Relaxed structures from a DFT study of an adlayer of iPr-amd on Al/Ni-terminated NiAl(110)

They can include metastable forms and reference structures, such as a clean host or a free molecule. Learned potentials proposed many of the starting structures, and made any amorphous part.

A slab (Al56C24H51N6Ni56), relaxed in rev-vdW-DF2 with the first 56 atoms held:
193
Lattice="14.112 0 0 -4.704 11.6418 0 0 0 27.5" pbc="T T F"
Ni 0 0 6
Ni 7.056 0 6
Al 4.704 0.832 6
Al 11.76 0.832 6
Ni 2.352 1.663 6
Ni 9.408 1.663 6
Al 0 2.495 6
Al 7.056 2.495 6
Ni 4.704 3.326 6
Ni 11.76 3.326 6
Al 2.352 4.158 6
Al 9.408 4.158 6
Ni 0 4.989 6
Ni 7.056 4.989 6
Al -2.352 5.821 6
Al 4.704 5.821 6
Ni 2.352 6.652 6
Ni 9.408 6.652 6
Al 0 7.484 6
Al 7.056 7.484 6
Ni -2.352 8.316 6
Ni 4.704 8.316 6
Al 2.352 9.147 6
Al 9.408 9.147 6
Ni 0 9.979 6
Ni 7.056 9.979 6
Al -2.352 10.81 6
Al 4.704 10.81 6
Ni 3.528 0 8.037
Ni 10.584 0 8.037
Al 1.176 0.832 8.037
Al 8.232 0.832 8.037
Ni 5.88 1.663 8.037
Ni 12.936 1.663 8.037
Al 3.528 2.495 8.037
Al 10.584 2.495 8.037
Ni 1.176 3.326 8.037
Ni 8.232 3.326 8.037
Al -1.176 4.158 8.037
Al 5.88 4.158 8.037
Ni 3.528 4.989 8.037
Ni 10.584 4.989 8.037
Al 1.176 5.821 8.037
Al 8.232 5.821 8.037
Ni -1.176 6.652 8.037
Ni 5.88 6.652 8.037
Al 3.528 7.484 8.037
Al 10.584 7.484 8.037
Ni 1.176 8.316 8.037
Ni 8.232 8.316 8.037
Al -1.176 9.147 8.037
Al 5.88 9.147 8.037
Ni -3.528 9.979 8.037
Ni 3.528 9.979 8.037
Al 1.176 10.81 8.037
Al 8.232 10.81 8.037
Al 11.768 0.83 10.048
Al 7.069 2.494 10.049
Ni 4.711 3.311 9.989
Ni 11.737 3.314 10.04
Al 2.345 4.157 10.023
Ni 7.063 5.002 10.011
Al 11.745 5.804 10.027
Ni 9.404 6.648 10.021
Al 7.058 7.492 10.021
Ni -2.36 8.3 10.005
Ni 4.697 8.297 10.044
Al 2.357 9.152 10.019
Ni -0.007 9.992 9.99
Ni 7.082 9.98 10.043
Al -2.357 10.814 10.042
Ni 7.096 0.015 10.085
Al 4.701 0.831 10.053
Ni 2.316 1.652 10.073
Al -0.009 2.502 10.074
Al 9.408 4.148 10.062
Ni 0.003 5.008 10.056
Al 4.695 5.818 10.078
Al 0.005 7.486 10.083
Al 9.41 9.16 10.07
Al 4.717 10.805 10.078
Ni 0.007 0.013 10.186
Ni 9.423 1.652 10.196
Ni 2.351 6.658 10.188
Ni 3.464 4.933 11.933
Ni -1.27 6.637 11.934
Ni 5.948 6.666 11.934
Ni 8.201 8.304 11.94
Ni 1.236 8.395 11.936
Ni 3.48 0.009 11.966
Ni 5.906 1.663 11.953
Ni 12.893 1.665 11.967
Ni 8.224 3.338 11.953
Ni 1.196 3.378 11.959
Ni 10.579 4.98 11.965
Ni 3.498 9.919 11.951
Ni -3.493 9.997 11.951
Ni 5.971 11.624 11.96
Al 3.561 2.49 12.101
Al -1.194 4.145 12.136
Al 5.876 4.144 12.107
Al 10.552 7.496 12.146
Al -1.177 9.162 12.097
Al 5.867 9.158 12.145
Al 1.133 10.828 12.1
Al 8.248 5.812 12.176
Al 8.263 0.808 12.424
Al 1.119 5.888 12.391
Al 3.563 7.447 12.421
Al 1.164 0.905 12.542
Al 10.555 2.469 12.542
Al 8.287 10.835 12.518
H 5.417 6.149 14.001
H -0.794 7.039 13.978
H 2.361 10.955 14.166
H 1.95 3.526 14.256
N 1.174 6.604 14.271
N 3.472 6.691 14.285
H 7.593 9.043 14.292
N 8.452 0.783 14.392
N 8.906 10.605 14.414
N 0.978 0.771 14.523
N 10.194 2.328 14.492
H 11.671 3.742 14.51
H 3.645 1.622 14.73
H 0.488 9.126 14.742
H 0.291 3.331 14.848
H 4.221 4.172 14.906
C 4.755 6.271 14.894
C -0.113 7.036 14.865
H 5.889 1.304 14.957
C 2.321 6.643 14.966
C 2.784 11.501 15.036
C 9.307 1.528 15.103
C 1.345 3.179 15.109
H 9.978 5.133 15.109
H 5.563 8.248 15.095
H 9.979 8.252 15.096
C 8.188 9.506 15.107
C -4.301 11.329 15.08
C 11.04 3.253 15.281
H -1.165 8.862 15.335
H 4.216 9.91 15.32
H -0.843 5.069 15.375
C -0.131 8.479 15.382
C 1.609 1.726 15.475
H 8.489 7.393 15.477
H 6.398 10.645 15.519
H 12.57 1.765 15.643
C 4.735 4.896 15.556
C 9.032 8.334 15.649
C 6.286 0.561 15.665
C 3.098 1.463 15.673
H 5.773 4.546 15.688
C 5.45 7.347 15.712
C -0.772 6.063 15.834
C 10.225 4.405 15.898
C 3.378 10.362 15.867
H 0.793 11.46 15.857
H 3.29 0.426 15.978
H 1.592 3.81 15.977
H -1.795 6.416 16.032
H 6.455 6.992 15.986
H 2.608 9.584 15.99
C 7.176 10.114 16.09
C 12.057 2.562 16.205
H -3.126 10.001 16.243
H 9.273 4.075 16.335
H 1.095 1.598 16.44
H 3.519 2.14 16.435
H 0.205 8.584 16.425
C -3.816 10.837 16.435
H -1.299 3.295 16.526
H 4.252 4.886 16.544
C 2.299 6.614 16.477
H 6.5 1.071 16.616
C 9.295 1.415 16.614
H 4.93 7.633 16.638
H 10.8 4.921 16.681
H 9.252 8.401 16.723
H 6.697 9.343 16.707
H 1.984 5.623 16.837
H -0.252 5.971 16.798
H 7.638 10.848 16.765
H 9.995 0.626 16.927
H 3.273 6.845 16.908
H 1.577 7.341 16.864
H 3.721 10.652 16.87
H 8.307 1.152 16.989
H -3.259 11.584 17
H 11.627 2.126 17.114
H 9.601 2.34 17.101
H 9.496 10.461 17.074

A slab (Al56C24H51N6Ni56), relaxed in rev-vdW-DF2 with the first 56 atoms held:
193
Lattice="14.112 0 0 -4.704 11.6418 0 0 0 27.5" pbc="T T F"
Ni 0 0 6
Ni 7.056 0 6
Al 4.704 0.832 6
Al 11.76 0.832 6
Ni 2.352 1.663 6
Ni 9.408 1.663 6
Al 0 2.495 6
Al 7.056 2.495 6
Ni 4.704 3.326 6
Ni 11.76 3.326 6
Al 2.352 4.158 6
Al 9.408 4.158 6
Ni 0 4.989 6
Ni 7.056 4.989 6
Al -2.352 5.821 6
Al 4.704 5.821 6
Ni 2.352 6.652 6
Ni 9.408 6.652 6
Al 0 7.484 6
Al 7.056 7.484 6
Ni -2.352 8.316 6
Ni 4.704 8.316 6
Al 2.352 9.147 6
Al 9.408 9.147 6
Ni 0 9.979 6
Ni 7.056 9.979 6
Al -2.352 10.81 6
Al 4.704 10.81 6
Ni 3.528 0 8.037
Ni 10.584 0 8.037
Al 1.176 0.832 8.037
Al 8.232 0.832 8.037
Ni 5.88 1.663 8.037
Ni 12.936 1.663 8.037
Al 3.528 2.495 8.037
Al 10.584 2.495 8.037
Ni 1.176 3.326 8.037
Ni 8.232 3.326 8.037
Al -1.176 4.158 8.037
Al 5.88 4.158 8.037
Ni 3.528 4.989 8.037
Ni 10.584 4.989 8.037
Al 1.176 5.821 8.037
Al 8.232 5.821 8.037
Ni -1.176 6.652 8.037
Ni 5.88 6.652 8.037
Al 3.528 7.484 8.037
Al 10.584 7.484 8.037
Ni 1.176 8.316 8.037
Ni 8.232 8.316 8.037
Al -1.176 9.147 8.037
Al 5.88 9.147 8.037
Ni -3.528 9.979 8.037
Ni 3.528 9.979 8.037
Al 1.176 10.81 8.037
Al 8.232 10.81 8.037
Al 11.769 0.832 10.048
Al 7.068 2.494 10.048
Ni 4.71 3.311 9.988
Ni 11.738 3.316 10.041
Al 2.343 4.156 10.025
Ni 7.063 5.003 10.01
Al 11.746 5.805 10.028
Ni 9.406 6.651 10.022
Al 7.06 7.494 10.022
Ni -2.36 8.301 10.007
Ni 4.697 8.296 10.044
Al 2.357 9.15 10.02
Ni -0.008 9.991 9.989
Ni 7.083 9.982 10.043
Al -2.357 10.814 10.041
Ni 7.096 0.014 10.085
Al 4.701 0.831 10.053
Ni 2.315 1.651 10.072
Al -0.008 2.502 10.073
Al 9.409 4.149 10.061
Ni 0.002 5.007 10.056
Al 4.695 5.818 10.079
Al 0.005 7.485 10.084
Al 9.411 9.161 10.068
Al 4.716 10.805 10.078
Ni 0.006 0.014 10.182
Ni 9.422 1.653 10.193
Ni 2.35 6.657 10.189
Ni 3.462 4.931 11.934
Ni -1.269 6.637 11.936
Ni 5.951 6.667 11.933
Ni 8.21 8.31 11.941
Ni 1.235 8.393 11.937
Ni 3.475 0.008 11.965
Ni 5.907 1.662 11.952
Ni 12.896 1.666 11.966
Ni 8.224 3.339 11.951
Ni 1.193 3.37 11.964
Ni 10.581 4.984 11.964
Ni 3.497 9.918 11.951
Ni -3.495 10 11.952
Ni 5.969 11.626 11.957
Al 3.558 2.489 12.097
Al -1.192 4.145 12.141
Al 5.876 4.144 12.105
Al -1.177 9.162 12.098
Al 5.869 9.158 12.143
Al 1.131 10.827 12.098
Al 8.249 5.814 12.171
Al 10.553 7.501 12.154
Al 8.266 0.808 12.42
Al 1.119 5.883 12.396
Al 3.564 7.445 12.421
Al 10.557 2.47 12.539
Al 8.285 10.832 12.525
Al 1.159 0.895 12.56
H 5.421 6.143 13.994
H -0.79 7.038 13.985
H 2.425 10.907 14.157
H 1.938 3.519 14.264
N 1.179 6.604 14.274
N 3.478 6.685 14.284
H 7.429 9.17 14.344
N 8.457 0.787 14.387
N 8.815 10.666 14.445
N 0.952 0.781 14.542
N 10.182 2.35 14.489
H 11.671 3.75 14.508
H 3.654 1.587 14.64
H 0.484 9.126 14.742
H 5.882 1.253 14.907
H 4.233 4.16 14.893
C 4.761 6.261 14.89
C -0.107 7.035 14.871
H 0.322 3.343 14.971
C 2.327 6.64 14.968
C 2.807 11.484 15.027
C 9.286 1.559 15.099
H 10.027 5.204 15.053
H 5.545 8.245 15.106
C 8.066 9.595 15.144
C -4.418 11.408 15.126
C 1.389 3.17 15.155
H 8.55 7.467 15.174
C 11.018 3.287 15.275
H 9.967 8.502 15.334
H -0.836 5.068 15.376
C -0.126 8.477 15.388
H -1.162 8.857 15.355
H 4.274 9.939 15.37
C 1.648 1.705 15.477
C 4.742 4.883 15.547
C 6.271 0.509 15.619
C 3.137 1.403 15.595
C 8.915 8.396 15.637
H 6.398 10.868 15.637
H 12.519 1.79 15.703
H 5.781 4.537 15.682
C 5.461 7.332 15.711
H 3.316 0.348 15.847
C 10.201 4.462 15.85
C -0.761 6.059 15.839
H 0.789 11.388 15.774
C 3.418 10.383 15.895
H 1.709 3.783 16.012
H -1.784 6.412 16.046
H 6.478 6.989 15.954
H 2.664 9.59 16.028
C 12.005 2.606 16.237
H 9.212 4.159 16.22
C 7.096 10.202 16.167
H 3.604 2.035 16.368
H 0.222 8.583 16.428
H 1.202 1.566 16.47
H 4.254 4.87 16.533
C 2.308 6.614 16.479
H 6.437 1.01 16.585
C 9.225 1.5 16.613
H -1.348 3.336 16.556
C -4.119 11.095 16.586
H 10.739 4.955 16.673
H 4.959 7.593 16.654
H 8.873 8.262 16.731
H 6.517 9.421 16.675
H 1.981 5.629 16.841
H -0.236 5.962 16.8
H -3.039 11.153 16.773
H 3.286 6.833 16.907
H 1.597 7.351 16.866
H 9.663 10.099 16.867
H 3.74 10.708 16.893
H 7.603 10.793 16.94
H 9.919 0.732 16.984
H 8.225 1.241 16.959
H 11.549 2.197 17.146
H 9.503 2.448 17.073
H 0.091 0.166 17.263

A slab (Al56C32H68N8Ni56), relaxed in rev-vdW-DF2 with the first 56 atoms held:
220
Lattice="14.112 0 0 -4.704 11.6418 0 0 0 27.5" pbc="T T F"
Ni 0 0 6
Ni 7.056 0 6
Al 4.704 0.832 6
Al 11.76 0.832 6
Ni 2.352 1.663 6
Ni 9.408 1.663 6
Al 0 2.495 6
Al 7.056 2.495 6
Ni 4.704 3.326 6
Ni 11.76 3.326 6
Al 2.352 4.158 6
Al 9.408 4.158 6
Ni 0 4.989 6
Ni 7.056 4.989 6
Al -2.352 5.821 6
Al 4.704 5.821 6
Ni 2.352 6.652 6
Ni 9.408 6.652 6
Al 0 7.484 6
Al 7.056 7.484 6
Ni -2.352 8.316 6
Ni 4.704 8.316 6
Al 2.352 9.147 6
Al 9.408 9.147 6
Ni 0 9.979 6
Ni 7.056 9.979 6
Al -2.352 10.81 6
Al 4.704 10.81 6
Ni 3.528 0 8.037
Ni 10.584 0 8.037
Al 1.176 0.832 8.037
Al 8.232 0.832 8.037
Ni 5.88 1.663 8.037
Ni 12.936 1.663 8.037
Al 3.528 2.495 8.037
Al 10.584 2.495 8.037
Ni 1.176 3.326 8.037
Ni 8.232 3.326 8.037
Al -1.176 4.158 8.037
Al 5.88 4.158 8.037
Ni 3.528 4.989 8.037
Ni 10.584 4.989 8.037
Al 1.176 5.821 8.037
Al 8.232 5.821 8.037
Ni -1.176 6.652 8.037
Ni 5.88 6.652 8.037
Al 3.528 7.484 8.037
Al 10.584 7.484 8.037
Ni 1.176 8.316 8.037
Ni 8.232 8.316 8.037
Al -1.176 9.147 8.037
Al 5.88 9.147 8.037
Ni -3.528 9.979 8.037
Ni 3.528 9.979 8.037
Al 1.176 10.81 8.037
Al 8.232 10.81 8.037
Al 11.758 0.829 10.026
Ni 2.366 1.636 10.011
Ni 9.368 1.658 9.972
Al 0.008 2.461 10.02
Al 9.403 4.159 9.989
Al 4.711 5.836 10.03
Ni 9.421 6.663 9.972
Al 7.063 7.504 10.023
Ni -2.322 8.305 10.031
Ni 4.68 8.332 10.031
Al 9.416 9.153 10.031
Ni 0.011 9.981 10.015
Al -2.35 10.811 10.041
Al 4.723 10.821 9.999
Ni 2.348 11.614 10
Al 4.737 0.866 10.139
Ni 4.726 3.331 10.089
Ni 11.81 3.357 10.074
Al 2.347 4.124 10.088
Ni 7.023 4.973 10.079
Al -2.303 5.837 10.123
Al 2.32 9.1 10.107
Ni 7.088 10.002 10.051
Ni 9.41 11.624 10.126
Al 6.996 2.469 10.165
Ni -0.003 4.962 10.189
Ni 2.325 6.601 10.166
Al -0.002 7.442 10.178
Ni 12.946 1.607 11.922
Ni 8.299 3.391 11.921
Ni 10.507 4.939 11.899
Ni 3.65 4.977 11.924
Ni 5.893 6.717 11.93
Ni 8.232 8.382 11.945
Ni -3.532 9.965 11.936
Ni 3.568 10.102 11.887
Ni 5.895 11.634 11.939
Al 10.559 2.441 12.004
Ni 1.104 3.149 11.959
Al 8.261 5.888 12.048
Ni -1.244 11.614 11.965
Al 8.245 0.883 12.091
Al 3.496 2.458 12.13
Al 10.544 7.486 12.066
Ni 1.187 8.239 12.133
Al -1.152 9.154 12.087
Al 5.876 9.176 12.098
Al 1.135 10.873 12.068
Al 3.576 7.479 12.212
Al 1.202 5.657 12.341
Ni -1.226 6.598 12.301
Al -1.192 4.074 12.38
Ni 5.943 1.851 12.535
Al 5.958 4.311 12.528
Al 8.233 10.836 12.583
Al 1.143 0.766 12.689
H 2.724 9.878 13.825
N 2.438 7.846 13.923
H 12.269 2.124 14.058
N 12.335 4.15 14.239
N 1.729 5.672 14.256
N -1.6 6.456 14.31
H 6.358 6.462 14.343
H 1.297 3.674 14.415
N 6.381 4.426 14.439
H 8.612 6.548 14.431
H -1.597 10.52 14.405
H -1.115 8.425 14.509
H 7.659 8.366 14.524
H 6.427 10.361 14.493
H 8.3 0.157 14.572
N 6.258 2.125 14.563
H 9.841 3.34 14.559
H -3.315 9.129 14.592
C 2.736 9.114 14.634
N 8.349 10.982 14.587
N 1.018 0.37 14.668
H 2.806 1.337 14.711
H 10.217 1.624 14.693
H 3.961 4.678 14.72
H 5.937 0.135 14.796
C 11.974 2.857 14.847
H 3.475 3.004 14.769
C 2.253 6.775 14.751
H 10.251 7.478 14.84
H 4.656 10.065 14.814
C -1.962 5.315 14.889
H 4.741 8.311 14.916
H 0.706 9.713 14.976
C 10.479 2.617 15.09
C 6.546 3.291 15.135
C 1.813 4.422 15.053
H 8.764 4.945 15.126
C 6.705 5.712 15.085
C -1.704 7.706 15.104
C 3.278 3.983 15.224
C 8.228 5.895 15.231
C -3.151 8.23 15.204
C 4.15 9.185 15.22
C 7.215 10.325 15.269
C 9.447 11.327 15.269
C 2.295 0.618 15.374
C 6.429 0.916 15.394
C -1.527 11.024 15.379
C 7.906 0.545 15.525
C 7.496 8.849 15.502
H -0.489 11.316 15.519
C 1.589 9.443 15.572
H -0.267 2.337 15.743
H 8.508 1.417 15.777
H 6.645 8.374 15.998
C 12.804 2.453 16.053
H 8.386 8.658 16.111
H 10.777 0.302 16.199
H 10.219 2.628 16.163
H 8.505 6.358 16.191
C 2.697 6.814 16.197
H -3.422 8.466 16.245
H 1.307 8.598 16.196
H -1.797 10.322 16.178
H 1.84 10.258 16.249
H 3.569 3.916 16.285
H 10.812 4.445 16.343
H 0.1 4.981 16.271
C 11.49 5.293 16.257
H 5.381 6.937 16.331
H 4.168 9.269 16.317
H 3.374 11.435 16.305
H 12.452 1.482 16.41
C 1.061 4.471 16.388
H 3.264 5.916 16.439
C 5.933 5.996 16.401
H 10.907 6.198 16.433
H 3.312 7.67 16.439
H -0.132 7.055 16.476
C -1.031 7.681 16.491
C 6.58 11.018 16.488
C 7.059 3.395 16.568
H 5.203 5.213 16.618
H 0.861 3.456 16.72
H 7.674 4.284 16.701
C 9.589 10.948 16.733
C 5.736 0.939 16.781
C 2.235 1.257 16.781
H 4.9 1.646 16.795
H -0.732 8.701 16.764
H 2.961 2.071 16.86
H 7.67 2.542 16.855
H 12.737 3.16 16.89
H 1.829 6.839 16.865
H 5.817 10.348 16.904
H 1.254 1.678 17.009
H 8.945 10.115 17.004
H -3.496 10.656 16.957
H 0.624 11.592 17.028
H -1.883 5.204 17.066
H 1.624 4.942 17.198
H 6.231 3.461 17.284
H 6.603 6.076 17.269
H -1.69 7.323 17.29
H 7.271 11.244 17.306
H 14.041 0.15 17.388
H 2.476 0.531 17.571
H 6.42 1.198 17.598

A slab (Al56C32H68N8Ni56), relaxed in rev-vdW-DF2 with the first 56 atoms held:
220
Lattice="14.112 0 0 -4.704 11.6418 0 0 0 27.5" pbc="T T F"
Ni 0 0 6
Ni 7.056 0 6
Al 4.704 0.832 6
Al 11.76 0.832 6
Ni 2.352 1.663 6
Ni 9.408 1.663 6
Al 0 2.495 6
Al 7.056 2.495 6
Ni 4.704 3.326 6
Ni 11.76 3.326 6
Al 2.352 4.158 6
Al 9.408 4.158 6
Ni 0 4.989 6
Ni 7.056 4.989 6
Al -2.352 5.821 6
Al 4.704 5.821 6
Ni 2.352 6.652 6
Ni 9.408 6.652 6
Al 0 7.484 6
Al 7.056 7.484 6
Ni -2.352 8.316 6
Ni 4.704 8.316 6
Al 2.352 9.147 6
Al 9.408 9.147 6
Ni 0 9.979 6
Ni 7.056 9.979 6
Al -2.352 10.81 6
Al 4.704 10.81 6
Ni 3.528 0 8.037
Ni 10.584 0 8.037
Al 1.176 0.832 8.037
Al 8.232 0.832 8.037
Ni 5.88 1.663 8.037
Ni 12.936 1.663 8.037
Al 3.528 2.495 8.037
Al 10.584 2.495 8.037
Ni 1.176 3.326 8.037
Ni 8.232 3.326 8.037
Al -1.176 4.158 8.037
Al 5.88 4.158 8.037
Ni 3.528 4.989 8.037
Ni 10.584 4.989 8.037
Al 1.176 5.821 8.037
Al 8.232 5.821 8.037
Ni -1.176 6.652 8.037
Ni 5.88 6.652 8.037
Al 3.528 7.484 8.037
Al 10.584 7.484 8.037
Ni 1.176 8.316 8.037
Ni 8.232 8.316 8.037
Al -1.176 9.147 8.037
Al 5.88 9.147 8.037
Ni -3.528 9.979 8.037
Ni 3.528 9.979 8.037
Al 1.176 10.81 8.037
Al 8.232 10.81 8.037
Al 11.762 0.823 10.026
Ni 2.371 1.63 10.009
Ni 9.374 1.654 9.972
Al 0.011 2.454 10.021
Al 9.408 4.155 9.988
Al 4.714 5.831 10.029
Ni 9.426 6.658 9.972
Al 7.066 7.499 10.023
Ni -2.318 8.299 10.029
Ni 4.684 8.327 10.032
Al 9.419 9.148 10.031
Ni 0.014 9.974 10.014
Al -2.346 10.805 10.042
Al 4.727 10.816 10.001
Ni 2.351 11.609 10.003
Al 4.742 0.859 10.139
Ni 4.73 3.325 10.089
Ni 11.814 3.35 10.075
Al 2.351 4.118 10.089
Ni 7.027 4.967 10.079
Al -2.298 5.831 10.123
Al 2.323 9.093 10.108
Ni 7.092 9.996 10.05
Ni 9.415 11.617 10.125
Al 7.001 2.464 10.163
Ni 0.001 4.954 10.192
Ni 2.329 6.594 10.167
Al 0.002 7.436 10.179
Ni 12.953 1.591 11.923
Ni 8.307 3.382 11.919
Ni 10.515 4.931 11.899
Ni 3.658 4.967 11.923
Ni 5.898 6.706 11.93
Ni 8.238 8.373 11.945
Ni -3.525 9.955 11.935
Ni 3.574 10.092 11.889
Ni 5.905 11.626 11.94
Al 10.566 2.434 12.006
Ni 1.111 3.134 11.96
Al 8.267 5.88 12.046
Ni -1.236 11.603 11.965
Al 8.253 0.874 12.088
Al 3.501 2.448 12.128
Al 10.552 7.477 12.067
Ni 1.193 8.226 12.138
Al -1.147 9.141 12.087
Al 5.883 9.167 12.098
Al 1.141 10.856 12.07
Al 3.583 7.469 12.214
Al 1.211 5.644 12.345
Ni -1.216 6.577 12.303
Al -1.184 4.057 12.379
Ni 5.947 1.831 12.522
Al 5.965 4.296 12.521
Al 8.241 10.823 12.59
Al 1.153 0.751 12.694
H 2.739 9.856 13.841
N 2.455 7.824 13.932
H 12.308 2.093 14.058
N 12.36 4.119 14.242
N 1.745 5.65 14.259
N -1.579 6.424 14.312
H 6.37 6.433 14.345
H 1.306 3.652 14.415
N 6.398 4.398 14.431
H 8.622 6.546 14.432
H -1.568 10.486 14.404
H 8.306 0.106 14.548
N 6.27 2.097 14.549
H 7.611 8.335 14.52
H -1.095 8.393 14.507
H 6.442 10.349 14.508
H 9.873 3.291 14.564
H -3.296 9.093 14.611
C 2.762 9.088 14.646
N 8.367 10.96 14.594
N 1.04 0.34 14.671
H 2.836 1.295 14.711
H 10.262 1.577 14.694
H 3.977 4.641 14.709
H 5.951 0.104 14.784
C 12.009 2.822 14.849
H 3.48 2.97 14.757
C 2.276 6.749 14.756
H 4.684 10.037 14.812
C -1.938 5.282 14.893
H 10.278 7.439 14.855
H 4.771 8.282 14.912
H 0.73 9.66 15.021
C 10.516 2.571 15.094
C 6.566 3.261 15.122
C 1.828 4.396 15.052
H 8.79 4.925 15.081
C 6.725 5.681 15.081
C -1.678 7.672 15.107
C 3.293 3.95 15.215
C 8.25 5.868 15.217
C -3.126 8.192 15.219
C 4.181 9.156 15.22
C 7.234 10.304 15.28
C 9.469 11.297 15.273
C 2.321 0.58 15.375
C 6.447 0.886 15.377
C -1.508 10.982 15.381
C 7.927 0.522 15.495
C 7.512 8.824 15.504
H -0.47 11.269 15.538
C 1.63 9.416 15.602
H 8.529 1.404 15.706
H -0.229 2.313 15.747
C 12.841 2.421 16.055
H 6.69 8.358 16.056
H 8.438 8.63 16.054
H 10.813 0.284 16.227
H 10.257 2.579 16.166
H 8.533 6.307 16.186
C 2.736 6.778 16.197
H -1.79 10.276 16.172
H 3.588 3.878 16.274
H 10.831 4.412 16.342
H 0.117 4.94 16.279
C 11.515 5.256 16.261
H -3.39 8.422 16.263
H 1.377 8.584 16.255
H 4.205 9.238 16.317
H 1.884 10.251 16.253
H 3.414 11.437 16.296
H 12.494 1.448 16.409
C 1.085 4.443 16.392
H 3.296 5.874 16.428
C 5.965 5.958 16.404
H 10.938 6.164 16.444
H 5.428 6.909 16.351
H 3.364 7.626 16.433
C 7.096 3.36 16.549
H -0.083 7.031 16.452
C -0.99 7.645 16.485
C 6.608 10.992 16.507
H 5.222 5.183 16.611
H 0.901 3.426 16.728
H 7.724 4.241 16.672
C 9.615 10.911 16.736
C 5.762 0.912 16.769
C 2.264 1.22 16.782
H 4.931 1.625 16.787
H 7.699 2.5 16.832
H -0.701 8.666 16.763
H 2.99 2.034 16.86
H 12.768 3.125 16.894
H 1.877 6.811 16.875
H 5.837 10.326 16.916
H 1.282 1.641 17.012
H 8.972 10.075 17.004
H -3.47 10.62 16.958
H 0.646 11.568 17.019
H -1.858 5.158 17.069
H 1.647 4.923 17.196
H 6.276 3.438 17.274
H 6.638 6.013 17.271
H -1.633 7.27 17.289
H 7.3 11.204 17.327
H 14.066 0.11 17.395
H 2.506 0.494 17.571
H 6.452 1.167 17.581
